Relaxed point defects in TiYSi (I4/mmm)

Each is one defect in a periodic cell, named by the atoms that it adds and removes. Nearby atoms may have rearranged, and its site needn't be the most stable one. Unless it was free, the lattice is the bulk crystal's, which may come from another functional.

One interstitial N atom (NSi18Ti18Y18, net moment 28.4 μB), relaxed in r2SCAN with the lattice free:
55
Lattice="-6.0421 -6.0421 7.6716 6.0421 -6.0421 7.6716 -24.1683 0 15.3433" pbc="T T T"
Y -2.011 -2.015 2.603
Si -6.035 -2.015 5.822
Ti -3.998 -6.019 7.673
Ti -0.024 -6.019 7.673
Ti 4.031 -6.037 7.673
Ti -6.016 -4.002 7.673
Ti -2.011 -4.039 7.673
Ti -8.053 -2.015 7.673
Si -6.01 -6.013 9.499
Si -2.011 -6.038 9.524
Si 1.987 -6.013 9.499
Si -10.072 -2.015 9.524
Y -4.029 -8.057 10.351
Y 0.006 -8.057 10.351
Y -12.093 -4.017 10.373
Y -8.053 -4.032 10.351
Y -10.056 -6.054 12.644
Y -6.051 -6.054 12.644
Y -2.011 -6.039 12.666
Y -14.095 -2.015 12.743
Si -8.053 -8.057 13.502
Si -4.03 -8.057 13.493
Si -16.139 -4.058 13.519
Si -12.052 -4.058 13.519
Ti -4.049 -10.044 15.344
Ti -10.078 -8.057 15.344
Ti -6.029 -8.057 15.344
Ti -16.133 -6.07 15.344
Ti -12.058 -6.07 15.344
Ti -8.053 -6.032 15.344
Ti -18.15 -4.052 15.344
Ti -14.095 -4.034 15.344
Ti -20.138 -2.015 15.344
Si -12.077 -8.057 17.195
Si -8.053 -8.057 17.186
Si -16.139 -4.058 17.17
Si -20.138 -4.033 17.195
Y -10.056 -10.059 18.044
Y -22.14 -6.054 18.044
Y -18.135 -6.054 18.044
Y -14.095 -6.039 18.023
Y -16.113 -8.057 20.338
Y -12.078 -8.057 20.338
Y -24.177 -4.017 20.316
Y -20.138 -4.032 20.338
Si -14.095 -10.075 21.165
Si -26.18 -6.038 21.165
Si -22.181 -6.013 21.19
Si -18.094 -6.013 21.19
Ti -16.083 -10.094 23.016
Ti -22.157 -8.057 23.016
N -20.138 -8.057 23.016
Ti -18.118 -8.057 23.016
Si -18.094 -10.1 24.842
Y -22.14 -10.059 27.988
